Relaxed structures from a DFT study of Sc on Ga's site at the extrinsic stacking fault on (111) in GaAs (F-43m)

They can include metastable forms, forms that only their symmetry keeps from distorting, and reference structures, such as a clean host or a free molecule. Many lattices were held, and may come from another functional. Learned potentials proposed many of the starting structures, and made any amorphous part.

A periodic cell with the fault and a point defect at one site (84 As, 83 Ga and 1 Sc atoms), relaxed in r2SCAN:
168
Lattice="12.0318 -6.9465 0 0 13.8931 0 0 0 22.9622" pbc="T T T"
As 10.022 -3.47 2.429
As 0.001 0.001 2.432
As 4.01 0.003 2.438
As 8.02 0.001 2.433
As 12.027 0.002 2.428
As 2.008 3.471 2.439
As 6.013 3.471 2.438
As 10.031 3.476 2.429
As 4.011 6.944 2.433
As 8.026 6.948 2.429
As 2.007 10.414 2.429
As 6.015 10.414 2.428
Ga 8.021 -4.631 3.249
Ga 12.026 -4.627 3.242
Ga 6.015 -1.165 3.242
Ga 8.027 2.32 3.242
Ga 1.999 5.791 3.243
Ga 6.022 5.791 3.243
Ga 0.001 9.262 3.249
Ga 2.006 12.728 3.242
Ga 10.024 -1.157 3.251
Ga 4.011 2.315 3.275
Ga 10.029 5.79 3.251
Ga 4.011 9.259 3.251
As 8.022 -4.632 5.703
As 12.018 -4.624 5.694
As 6.016 -1.174 5.694
As 10.024 -1.157 5.707
As 4.01 2.315 5.738
As 8.035 2.322 5.694
As 1.992 5.796 5.694
As 6.029 5.796 5.694
As 10.029 5.789 5.708
As 0 9.261 5.703
As 4.012 9.259 5.708
As 2.005 12.719 5.693
Ga 8.023 -2.32 6.532
Ga 12.029 -2.314 6.533
Ga 1.971 1.137 6.504
Ga 6.05 1.138 6.504
Ga 10.031 1.158 6.532
Ga 8.025 4.632 6.534
Ga 4.01 4.67 6.505
Ga 2.004 8.107 6.532
Ga 6.02 8.106 6.532
Ga 10.023 8.104 6.531
Ga -0.001 11.573 6.531
Ga 4.011 11.573 6.534
As 4.011 -2.313 9.004
As 8.043 -2.339 9.002
As 1.872 1.08 8.953
As 6.148 1.08 8.954
As 10.056 1.149 9.002
As 0.003 4.629 9.003
As 8.018 4.628 9.004
As 12.011 4.608 9.001
As 4.01 4.782 8.955
As 1.998 8.134 9.001
As 6.024 8.132 9.002
As 9.998 8.094 9.001
Ga 11.983 -4.638 9.825
Ga 6.046 -1.198 9.825
Ga 10.031 -1.162 9.826
Sc 4.009 2.313 9.754
Ga 8.069 2.308 9.826
Ga 1.986 5.833 9.825
Ga 6.035 5.831 9.826
Ga 10.022 5.784 9.826
Ga 0 9.261 9.833
Ga 4.011 9.266 9.826
Ga 8.022 9.26 9.833
Ga 1.976 12.696 9.825
As 8.022 -4.633 12.284
As 2.006 -1.159 12.281
As 6.017 -1.16 12.281
As 10.029 -1.16 12.28
As 0 2.314 12.281
As 8.022 2.315 12.282
As 2.006 5.789 12.281
As 6.017 5.788 12.281
As 10.026 5.786 12.28
As 0.001 9.261 12.284
As 4.012 9.263 12.28
As 4.01 2.314 12.361
Ga 6.018 -3.473 13.106
Ga 10.028 -3.476 13.105
Ga 4.011 -0.01 13.132
Ga 8.023 -0.003 13.103
Ga 1.998 3.477 13.132
Ga 6.023 3.476 13.132
Ga 10.026 3.47 13.106
Ga 0.002 6.945 13.105
Ga 4.011 6.947 13.104
Ga 8.021 6.944 13.106
Ga 2.006 10.42 13.106
Ga -0.001 13.891 13.104
As 6.018 -3.475 15.575
As 10.026 -3.473 15.575
As 0.002 0 15.574
As 4.012 -0.011 15.595
As 8.022 0 15.574
As 1.998 3.478 15.595
As 6.027 3.478 15.595
As 10.03 3.473 15.575
As 0.001 6.947 15.575
As 4.013 6.946 15.575
As 8.025 6.946 15.575
As 2.007 10.418 15.575
Ga 8.023 -4.632 16.394
Ga 12.027 -4.633 16.402
Ga 6.023 -1.163 16.402
Ga 10.028 -1.158 16.394
Ga 4.013 2.315 16.392
Ga 8.03 2.313 16.402
Ga 2.006 5.795 16.402
Ga 6.02 5.795 16.402
Ga 10.03 5.788 16.395
Ga 0.002 9.261 16.394
Ga 4.013 9.261 16.395
Ga 2.002 12.73 16.402
As 8.022 -4.631 18.849
As 10.028 -1.158 18.849
As 4.012 2.315 18.849
As 10.027 5.788 18.85
As 0.001 9.262 18.849
As 4.012 9.262 18.85
As 2.004 -1.158 18.854
As 6.018 -1.159 18.854
As -0.001 2.314 18.854
As 8.023 2.314 18.854
As 2.006 5.791 18.854
As 6.016 5.79 18.854
Ga 4.011 -2.315 19.668
Ga 8.024 -2.316 19.668
Ga 2.007 1.158 19.668
Ga 6.016 1.158 19.668
Ga 10.029 1.157 19.667
Ga 0.001 4.63 19.668
Ga 4.011 4.63 19.668
Ga 8.023 4.631 19.668
Ga 2.007 8.106 19.668
Ga 6.017 8.105 19.668
Ga 10.026 8.103 19.668
Ga 0 11.576 19.668
As 10.027 -5.789 22.122
As 4.011 -2.314 22.124
As 8.021 -2.316 22.122
As 2.006 1.158 22.124
As 6.016 1.158 22.124
As 10.026 1.158 22.121
As 0.001 4.63 22.124
As 4.011 4.63 22.124
As 8.02 4.63 22.124
As 2.005 8.103 22.122
As 6.016 8.103 22.122
As 0.002 11.578 22.122
Ga 10.026 -3.472 22.938
Ga 0 0 22.939
Ga 4.011 0.002 22.944
Ga 8.022 0 22.94
Ga 12.03 0 22.937
Ga 2.007 3.473 22.944
Ga 6.015 3.472 22.943
Ga 10.028 3.475 22.937
Ga 4.011 6.946 22.94
Ga 8.023 6.946 22.938
Ga 2.007 10.418 22.938
Ga 6.016 10.418 22.937

A periodic cell with the fault and a point defect at one site (84 As, 83 Ga and 1 Sc atoms), relaxed in r2SCAN:
168
Lattice="12.0318 -6.9465 0 0 13.8931 0 0 0 22.9622" pbc="T T T"
As 6.018 -3.476 2.437
As 10.026 -3.474 2.437
As -0.001 -0.001 2.436
As 4.01 -0.001 2.437
As 8.021 -0.001 2.426
As 2.005 3.473 2.437
As 6.013 3.471 2.437
As 10.026 3.473 2.437
As 0 6.949 2.437
As 4.01 6.946 2.425
As 8.021 6.946 2.437
As 2.005 10.419 2.437
Ga 6.019 -1.157 3.247
Ga 10.024 -1.156 3.248
Ga 8.02 2.312 3.248
Ga 2.007 5.791 3.248
Ga 6.013 5.789 3.248
Ga 4.011 9.258 3.247
Ga 8.022 -4.632 3.256
Ga 2.005 -1.158 3.255
Ga 0 2.315 3.255
Ga 4.009 2.314 3.255
Ga 10.027 5.789 3.255
Ga 0 9.263 3.255
As 8.022 -4.632 5.709
As 2.007 -1.159 5.71
As 6.022 -1.157 5.7
As 10.022 -1.154 5.701
As 0 2.317 5.709
As 4.01 2.315 5.709
As 8.019 2.309 5.7
As 2.009 5.793 5.701
As 6.01 5.789 5.7
As 10.025 5.787 5.709
As 0 9.262 5.709
As 4.013 9.255 5.7
Ga 10.027 -5.789 6.534
Ga 4.021 -2.322 6.512
Ga 8.024 -2.317 6.531
Ga 2.007 1.158 6.534
Ga 6.014 1.155 6.531
Ga 10.026 1.159 6.531
Ga 0 4.641 6.512
Ga 4.008 4.63 6.531
Ga 8.012 4.625 6.512
Ga 2.006 8.106 6.531
Ga 6.018 8.102 6.531
Ga 0 11.576 6.534
As 10.029 -5.79 9.003
As 4.031 -2.328 8.973
As 8.025 -2.318 9.001
As 2.005 1.156 9.003
As 6.013 1.154 9
As 10.025 1.161 9.001
As 4.007 4.63 9.001
As 8.001 4.619 8.974
As 0 4.654 8.974
As 2.006 8.108 9.001
As 6.019 8.101 9.001
As 0.001 11.578 9.003
Ga 8.023 -4.633 9.825
Ga 2.034 -1.175 9.792
Ga 6.02 -1.161 9.819
Ga 10.025 -1.154 9.819
Ga 0 2.347 9.792
Ga 4.009 2.314 9.824
Ga 8.017 2.312 9.819
Ga 2.006 5.793 9.819
Ga 6.012 5.786 9.819
Ga 9.998 5.771 9.792
Ga 0 9.263 9.825
Ga 4.014 9.258 9.819
As 2.113 -1.221 12.232
As 0 2.438 12.232
As 9.919 5.725 12.232
As 8.026 -4.635 12.28
As 6.043 -1.168 12.274
As 10.022 -1.132 12.274
As 4.006 2.312 12.28
As 8 2.296 12.273
As 2.01 5.815 12.273
As 5.99 5.778 12.273
As 4.032 9.242 12.274
As 0.001 9.267 12.28
Ga 10.015 -3.434 13.099
Ga 4.052 -0.011 13.098
Ga 8.022 -0.001 13.105
Ga 9.997 3.442 13.098
Ga 2.017 3.513 13.099
Ga 6.01 3.469 13.102
Ga 4.011 6.945 13.105
Ga 7.98 6.935 13.099
Ga 0 6.953 13.102
Ga 2.035 10.388 13.098
Ga 6.022 10.415 13.102
Sc -0.001 13.891 13.117
As 6.017 -3.475 15.572
As 10.03 -3.471 15.573
As 4.013 -0.005 15.572
As 8.022 -0.001 15.575
As 2.003 3.475 15.572
As 6.016 3.472 15.571
As 10.023 3.472 15.573
As 0 6.946 15.572
As 4.011 6.945 15.575
As 8.02 6.941 15.573
As 2.01 10.419 15.572
As 0 -0.001 15.71
Ga 8.023 -4.632 16.389
Ga 2.026 -1.17 16.435
Ga 6.018 -1.16 16.395
Ga 10.028 -1.157 16.396
Ga 0.001 2.337 16.436
Ga 4.011 2.314 16.389
Ga 8.02 2.314 16.395
Ga 2.006 5.789 16.395
Ga 6.016 5.787 16.396
Ga 10.008 5.777 16.436
Ga 0.001 9.262 16.389
Ga 4.013 9.261 16.395
As 8.022 -4.633 18.846
As 4.009 2.314 18.845
As 0 9.263 18.845
As 2.021 -1.168 18.881
As 6.018 -1.162 18.851
As 10.027 -1.155 18.851
As 0 2.333 18.882
As 8.017 2.314 18.851
As 2.004 5.791 18.851
As 6.014 5.785 18.851
As 10.011 5.779 18.882
As 4.014 9.26 18.851
Ga 10.024 -5.788 19.673
Ga 4.023 -2.324 19.686
Ga 8.024 -2.317 19.665
Ga 2.008 1.158 19.673
Ga 6.013 1.154 19.665
Ga 10.026 1.161 19.666
Ga 0 4.645 19.686
Ga 4.007 4.629 19.665
Ga 8.009 4.623 19.686
Ga 2.006 8.107 19.665
Ga 6.018 8.101 19.665
Ga 0 11.574 19.673
As 10.025 -5.789 22.128
As 4.016 -2.32 22.136
As 8.022 -2.318 22.121
As 2.006 1.158 22.127
As 6.013 1.156 22.121
As 10.026 1.159 22.121
As -0.001 4.637 22.137
As 4.008 4.629 22.121
As 8.015 4.627 22.137
As 2.004 8.106 22.121
As 6.018 8.103 22.121
As -0.001 11.575 22.128
Ga 6.021 -3.477 22.946
Ga 10.026 -3.473 22.945
Ga 0 -0.001 22.942
Ga 4.011 -0.001 22.945
Ga 8.021 -0.001 22.934
Ga 2.005 3.473 22.945
Ga 6.01 3.469 22.946
Ga 10.026 3.472 22.945
Ga 4.01 6.946 22.934
Ga 8.02 6.946 22.945
Ga 0 6.953 22.946
Ga 2.006 10.419 22.945

A periodic cell with the fault and a point defect at one site (84 As, 83 Ga and 1 Sc atoms), relaxed in r2SCAN:
168
Lattice="12.0318 -6.9465 0 0 13.8931 0 0 0 22.9622" pbc="T T T"
As 6.013 -3.472 2.432
As 10.006 -3.462 2.406
As -0.001 0 2.431
As 4.01 0 2.432
As 8.018 0.001 2.433
As 2.005 3.473 2.432
As 6.036 3.484 2.406
As 10.03 3.475 2.432
As 0 6.943 2.432
As 4.011 6.942 2.433
As 8.024 6.948 2.433
As 2.006 10.397 2.405
Ga 8.017 -4.63 3.248
Ga 12.004 -4.615 3.219
Ga 10.024 -1.154 3.248
Ga 4.038 2.331 3.219
Ga 8.026 2.317 3.248
Ga 6.02 5.791 3.248
Ga 0 9.258 3.248
Ga 4.012 9.258 3.247
Ga 2.005 12.704 3.219
Ga 6.014 -1.157 3.255
Ga 2.005 5.787 3.255
Ga 10.028 5.789 3.255
As 11.925 -4.569 5.662
As 6.013 -1.156 5.712
As 10.007 -1.139 5.705
As 8.047 2.324 5.705
As 12.028 2.288 5.704
As 4.118 2.378 5.662
As 2.006 5.784 5.712
As 6.038 5.807 5.705
As 10.031 5.791 5.711
As 4.017 9.235 5.704
As 7.996 9.271 5.705
As 2.006 12.613 5.662
Ga 8.017 -2.312 6.536
Ga 12.004 -2.285 6.53
Sc 2.006 1.159 6.55
Ga 6.057 1.168 6.531
Ga 10.027 1.158 6.539
Ga 8.028 4.634 6.535
Ga 12.021 4.591 6.53
Ga 4.041 4.661 6.531
Ga 2.007 8.097 6.535
Ga 6.016 8.104 6.539
Ga 9.987 8.114 6.53
Ga 4.023 11.538 6.531
As 10.026 -5.786 9.004
As 8.022 -2.316 9.005
As 12.029 -2.316 9.004
As 6.018 1.161 9.005
As 10.028 1.157 9.008
As 4.016 4.63 9.005
As 8.022 4.63 9.004
As 2.006 8.104 9.005
As 6.017 8.104 9.008
As 0.003 11.574 9.004
As 4.009 11.574 9.004
As 2.006 1.157 9.141
Ga 8.021 -4.632 9.828
Ga 6.016 -1.158 9.823
Ga 10.026 -1.159 9.828
Ga 8.023 2.315 9.828
Ga 2.006 5.788 9.822
Ga 6.018 5.788 9.828
Ga 10.028 5.788 9.822
Ga 0.001 9.261 9.827
Ga 4.011 9.261 9.828
Ga 12.013 -4.62 9.866
Ga 4.031 2.326 9.867
Ga 2.006 12.712 9.866
As 8.02 -4.63 12.281
As 12.017 -4.623 12.31
As 6.016 -1.158 12.277
As 10.024 -1.158 12.282
As 4.026 2.323 12.311
As 8.024 2.317 12.281
As 2.006 5.787 12.277
As 6.02 5.788 12.281
As 10.028 5.789 12.276
As 0.002 9.259 12.281
As 4.01 9.259 12.282
As 2.007 12.717 12.31
Ga 10.015 -3.467 13.122
Ga 4.013 -0.003 13.108
Ga 8.021 0.002 13.103
Ga 2.006 3.475 13.108
Ga 6.028 3.479 13.122
Ga 10.029 3.472 13.102
Ga -0.001 6.944 13.102
Ga 4.013 6.944 13.102
Ga 8.023 6.948 13.102
Ga 2.006 10.405 13.122
Ga 6.014 10.418 13.102
Ga -0.001 13.891 13.107
As 6.015 -3.474 15.572
As 10.022 -3.471 15.586
As 0.001 -0.001 15.574
As 4.012 -0.001 15.576
As 8.021 0.001 15.572
As 2.006 3.473 15.576
As 6.022 3.476 15.586
As 10.029 3.473 15.572
As 0 6.944 15.572
As 4.012 6.944 15.572
As 8.023 6.947 15.572
As 2.006 10.413 15.586
Ga 2.006 -1.159 16.394
Ga 6.017 -1.158 16.391
Ga 10.026 -1.154 16.397
Ga 0 2.315 16.394
Ga 4.013 2.315 16.394
Ga 8.027 2.315 16.397
Ga 12.03 2.311 16.396
Ga 2.006 5.788 16.391
Ga 6.019 5.792 16.397
Ga 10.028 5.789 16.391
Ga 4.015 9.258 16.397
Ga 8.018 9.261 16.397
As 2.005 -1.158 18.847
As 6.015 -1.158 18.843
As 0.001 2.315 18.848
As 4.011 2.315 18.848
As 2.005 5.787 18.843
As 10.029 5.79 18.843
As -0.001 9.26 18.85
As 4.013 9.26 18.85
As 10.026 -1.156 18.85
As 8.024 2.315 18.85
As 6.017 5.79 18.85
As 8.019 9.261 18.85
Ga 10.026 -5.789 19.662
Ga 4.011 -2.315 19.662
Ga 8.019 -2.313 19.66
Ga 2.006 1.158 19.666
Ga 6.017 1.157 19.662
Ga 10.027 1.158 19.67
Ga 0.001 4.63 19.662
Ga 4.01 4.631 19.662
Ga 8.026 4.634 19.659
Ga 2.006 8.1 19.659
Ga 6.016 8.104 19.67
Ga 0 11.577 19.662
As 10.026 -5.788 22.117
As 4.01 -2.315 22.117
As 8.013 -2.311 22.112
As 2.005 1.158 22.121
As 6.016 1.158 22.117
As 10.026 1.158 22.125
As -0.001 4.63 22.117
As 4.011 4.63 22.117
As 8.029 4.635 22.112
As 2.006 8.095 22.112
As 6.016 8.104 22.125
As 0 11.578 22.116
Ga 6.013 -3.472 22.938
Ga 10.017 -3.468 22.919
Ga 0 0 22.938
Ga 4.011 0 22.939
Ga 8.019 0.002 22.939
Ga 2.005 3.474 22.939
Ga 6.025 3.478 22.919
Ga 10.03 3.475 22.939
Ga 0 6.944 22.937
Ga 4.011 6.943 22.939
Ga 8.024 6.948 22.939
Ga 2.005 10.409 22.919

A periodic cell with the fault and a point defect at one site (84 As, 83 Ga and 1 Sc atoms), relaxed in r2SCAN:
168
Lattice="12.0318 -6.9465 0 0 13.8931 0 0 0 22.9622" pbc="T T T"
As 6.017 -3.472 2.435
As 10.029 -3.475 2.436
As 4.012 -0.001 2.439
As 8.027 -0.003 2.447
As 2.006 3.474 2.439
As 6.018 3.473 2.439
As 10.026 3.472 2.436
As 0.003 6.946 2.435
As 8.021 6.945 2.436
As 12.03 6.944 2.446
As 4.012 6.951 2.447
As 2.007 10.421 2.436
Ga 8.023 -4.631 3.25
Ga 2.007 -1.158 3.257
Ga 6.018 -1.158 3.257
Ga 10.032 -1.161 3.256
Ga 0.001 2.315 3.257
Ga 4.012 2.315 3.254
Ga 8.023 2.315 3.257
Ga 2.007 5.789 3.257
Ga 6.018 5.789 3.257
Ga 10.024 5.786 3.256
Ga 0.002 9.262 3.25
Ga 4.012 9.267 3.256
As 8.023 -4.631 5.704
As 2.007 -1.157 5.712
As 6.018 -1.157 5.712
As 10.031 -1.16 5.708
As 0.002 2.315 5.711
As 4.012 2.315 5.709
As 8.022 2.314 5.712
As 2.008 5.788 5.712
As 6.017 5.788 5.712
As 10.025 5.787 5.708
As 0.002 9.261 5.704
As 4.012 9.265 5.708
Ga 4.013 -2.315 6.535
Ga 8.026 -2.317 6.528
Ga 2.009 1.158 6.536
Ga 6.016 1.158 6.537
Ga 10.03 1.156 6.528
Ga 0.003 4.63 6.535
Ga 4.012 4.629 6.537
Ga 8.023 4.63 6.535
Ga 2.008 8.107 6.528
Ga 6.017 8.106 6.528
Ga 10.026 8.103 6.528
Ga 0 11.576 6.528
As 4.012 -2.316 9.003
As 8.027 -2.318 8.995
As 2.009 1.158 9.006
As 6.014 1.159 9.007
As 10.032 1.154 8.995
As 0.002 4.63 9.002
As 4.012 4.627 9.006
As 8.022 4.63 9.003
As 12.028 4.628 8.995
As 2.007 8.109 8.996
As 6.016 8.109 8.995
As 10.024 8.1 8.995
Ga 8.022 -4.632 9.818
Ga 12.027 -4.636 9.813
Ga 6.023 -1.161 9.813
Ga 10.029 -1.16 9.822
Ga 4.011 2.314 9.845
Ga 8.028 2.31 9.813
Ga 2.007 5.795 9.813
Ga 6.016 5.795 9.813
Ga 10.026 5.787 9.822
Ga 0.001 9.261 9.818
Ga 4.012 9.262 9.822
Ga 2 12.731 9.812
As 8.023 -4.632 12.271
As 12.02 -4.639 12.262
As 6.03 -1.167 12.261
As 10.029 -1.159 12.275
As 4.013 2.314 12.305
As 8.037 2.308 12.262
As 2.006 5.804 12.262
As 6.018 5.803 12.262
As 10.027 5.787 12.275
As 0.002 9.261 12.27
As 4.012 9.263 12.275
As 1.994 12.726 12.261
Ga 10.023 -3.474 13.099
Ga 4.012 -0.04 13.072
Ga 8.024 -0.002 13.101
Ga 1.974 3.492 13.072
Ga 6.05 3.491 13.073
Ga 10.032 3.472 13.099
Ga -0.001 6.949 13.099
Ga 4.012 6.948 13.101
Ga 8.024 6.949 13.099
Ga 2.004 10.415 13.099
Ga 6.019 10.415 13.099
Ga -0.001 13.891 13.1
As 4.012 -0.151 15.522
As 1.876 3.548 15.522
As 6.147 3.547 15.523
As 9.998 -3.466 15.569
As 0.005 0.001 15.57
As 8.019 0.001 15.571
As 12.012 0.021 15.569
As 10.058 3.48 15.569
As 4.013 6.941 15.571
As 8.045 6.968 15.569
As 1.999 10.389 15.569
As 6.026 10.389 15.57
Sc 4.012 2.314 16.33
Ga 8.023 -4.632 16.401
Ga 11.985 -4.626 16.392
Ga 6.036 -1.203 16.392
Ga 10.023 -1.155 16.392
Ga 8.071 2.321 16.393
Ga 1.978 5.826 16.392
Ga 6.047 5.826 16.392
Ga 10.033 5.791 16.392
Ga 0.002 9.261 16.401
Ga 4.013 9.256 16.392
Ga 1.989 12.69 16.391
As 2.006 -1.159 18.85
As 10.026 -1.157 18.849
As 2.007 5.789 18.85
As 10.03 5.789 18.848
As 4.012 9.259 18.848
As 8.022 -4.632 18.855
As 6.018 -1.159 18.85
As 0.001 2.314 18.85
As 4.012 2.314 18.941
As 8.023 2.314 18.851
As 6.017 5.788 18.851
As 0.002 9.261 18.855
Ga 10.029 -5.789 19.67
Ga 8.022 -2.316 19.67
Ga 1.998 1.152 19.698
Ga 6.027 1.151 19.698
Ga 10.028 1.158 19.67
Ga 0 4.631 19.665
Ga 4.012 4.641 19.698
Ga 8.025 4.632 19.665
Ga 2.008 8.103 19.67
Ga 6.018 8.102 19.67
Ga 0.003 11.577 19.67
Ga 4.012 11.575 19.665
As 4.012 -2.316 22.122
As 8.025 -2.316 22.126
As 1.995 1.151 22.147
As 6.029 1.15 22.147
As 10.029 1.156 22.126
As 0.001 4.63 22.122
As 4.012 4.644 22.147
As 8.023 4.631 22.122
As 2.008 8.106 22.126
As 6.016 8.105 22.126
As 10.027 8.102 22.126
As -0.001 11.577 22.126
Ga 6.018 -3.472 22.942
Ga 10.029 -3.475 22.942
Ga 4.012 -0.003 22.946
Ga 2.005 3.474 22.945
Ga 6.019 3.474 22.945
Ga 10.027 3.472 22.942
Ga 0.004 6.946 22.941
Ga 8.021 6.946 22.942
Ga 2.006 10.421 22.942
Ga 8.032 -0.005 22.957
Ga 12.024 6.941 22.956
Ga 4.012 6.957 22.957

A periodic cell with the fault and a point defect at one site (84 As, 83 Ga and 1 Sc atoms), relaxed in r2SCAN:
168
Lattice="12.0318 -6.9465 0 0 13.8931 0 0 0 22.9622" pbc="T T T"
Ga 4.029 -0.01 0.022
Ga 2.007 3.493 0.022
Ga 12.016 6.937 0.024
As 6.02 -3.475 2.439
As 10.028 -3.474 2.436
As 8.024 -0.003 2.439
As 6.017 3.473 2.435
As 10.025 3.472 2.439
As 0.002 6.949 2.438
As 4.011 6.949 2.439
As 8.021 6.944 2.439
As 2.006 10.42 2.436
As 4.027 -0.009 2.468
As 2.007 3.49 2.468
As 12.018 6.938 2.47
Ga 8.025 -4.633 3.255
Ga 6.03 -1.166 3.273
Ga 10.03 -1.159 3.255
Ga -0.001 2.317 3.261
Ga 4.015 2.317 3.261
Ga 8.021 2.313 3.255
Ga 2.007 5.803 3.273
Ga 6.015 5.788 3.255
Ga 10.015 5.781 3.273
Ga 0 9.264 3.255
Ga 4.013 9.264 3.255
Ga 2.007 12.732 3.261
As 8.024 -4.632 5.71
As 2.007 -1.16 5.715
As 6.023 -1.162 5.723
As 10.029 -1.159 5.71
As 0.001 2.316 5.715
As 4.013 2.316 5.715
As 8.021 2.314 5.71
As 2.007 5.795 5.723
As 6.016 5.787 5.71
As 10.022 5.785 5.723
As 0.001 9.263 5.71
As 4.012 9.263 5.71
Ga 10.028 -5.79 6.538
Ga 4.014 -2.317 6.538
Ga 8.028 -2.319 6.54
Ga 2.007 1.157 6.536
Ga 6.019 1.157 6.538
Ga 10.028 1.157 6.529
Ga 0.002 4.632 6.538
Ga 4.013 4.632 6.538
Ga 8.018 4.628 6.54
Ga 2.007 8.11 6.54
Ga 6.018 8.104 6.529
Ga 0.001 11.576 6.537
As 10.028 -5.79 9.005
As 4.012 -2.317 9.006
As 8.025 -2.318 9.006
As 2.006 1.156 9.005
As 6.017 1.156 9.006
As 10.027 1.156 8.996
As 0.002 4.63 9.006
As 4.011 4.63 9.005
As 8.02 4.628 9.006
As 2.007 8.106 9.006
As 6.017 8.103 8.996
As 0.001 11.576 9.005
Ga 2.006 -1.159 9.825
Ga 6.018 -1.16 9.823
Ga 10.028 -1.156 9.82
Ga 0.001 2.314 9.825
Ga 4.011 2.314 9.825
Ga 8.024 2.312 9.82
Ga 12.029 2.313 9.82
Ga 2.006 5.789 9.823
Ga 6.016 5.791 9.82
Ga 10.026 5.787 9.823
Ga 4.014 9.26 9.82
Ga 8.02 9.258 9.82
As 6.017 -1.159 12.275
As 10.027 -1.153 12.27
As 0 2.315 12.277
As 4.012 2.315 12.276
As 8.027 2.312 12.27
As 12.028 2.311 12.27
As 2.006 5.788 12.275
As 6.018 5.794 12.269
As 10.028 5.787 12.275
As 4.016 9.258 12.27
As 8.017 9.259 12.269
As 2.006 12.733 12.276
Ga 6.015 -3.474 13.099
Ga 10.018 -3.47 13.08
Ga 4.012 -0.002 13.1
Ga 8.021 -0.001 13.098
Ga 2.006 3.474 13.1
Ga 6.025 3.477 13.079
Ga 10.028 3.472 13.098
Ga 0 6.944 13.099
Ga 4.012 6.944 13.098
Ga 8.023 6.946 13.098
Ga 2.005 10.408 13.08
Ga -0.001 13.891 13.1
As 10.007 -3.462 15.542
As 6.037 3.484 15.541
As 2.006 10.396 15.542
As 0.002 0 15.569
As 4.011 -0.001 15.569
As 8.019 0.001 15.568
As 2.006 3.472 15.569
As 10.03 3.473 15.567
As 0 6.943 15.569
As 4.013 6.942 15.568
As 8.025 6.948 15.567
As 6.014 10.42 15.569
Ga 8.019 -4.631 16.387
Ga 12.005 -4.616 16.359
Ga 6.016 -1.158 16.391
Ga 10.025 -1.155 16.387
Ga 4.04 2.331 16.357
Ga 8.026 2.316 16.387
Ga 2.006 5.787 16.391
Ga 6.021 5.79 16.387
Ga 10.029 5.788 16.39
Ga 0 9.258 16.387
Ga 4.013 9.257 16.387
Ga 2.007 12.702 16.358
As 11.923 -4.567 18.8
As 6.014 -1.157 18.847
As 10.007 -1.141 18.844
As 8.047 2.323 18.843
As 12.027 2.288 18.844
As 4.123 2.38 18.8
As 2.006 5.785 18.847
As 6.038 5.806 18.843
As 10.03 5.79 18.846
As 4.017 9.235 18.844
As 7.997 9.27 18.844
As 2.006 12.606 18.8
Ga 8.017 -2.313 19.668
Ga 12.007 -2.283 19.662
Sc 2.007 1.157 19.666
Ga 6.058 1.164 19.662
Ga 10.027 1.157 19.67
Ga 8.028 4.634 19.667
Ga 12.017 4.592 19.663
Ga 4.039 4.663 19.662
Ga 2.006 8.098 19.667
Ga 6.017 8.103 19.67
Ga 9.987 8.11 19.663
Ga 4.027 11.538 19.663
As 10.028 -5.79 22.124
As 4.013 -2.316 22.124
As 8.022 -2.316 22.124
As 6.018 1.156 22.124
As 10.027 1.157 22.127
As 0.002 4.632 22.124
As 4.012 4.632 22.124
As 8.023 4.631 22.123
As 2.007 8.104 22.124
As 6.017 8.104 22.127
As 0 11.578 22.124
As 2.006 1.157 22.261
Ga 6.017 -3.474 22.944
Ga 10.028 -3.473 22.942
Ga 8.022 0 22.944
Ga 6.018 3.473 22.941
Ga 10.028 3.473 22.944
Ga 0.001 6.946 22.943
Ga 4.012 6.946 22.944
Ga 8.023 6.946 22.944
Ga 2.007 10.42 22.942
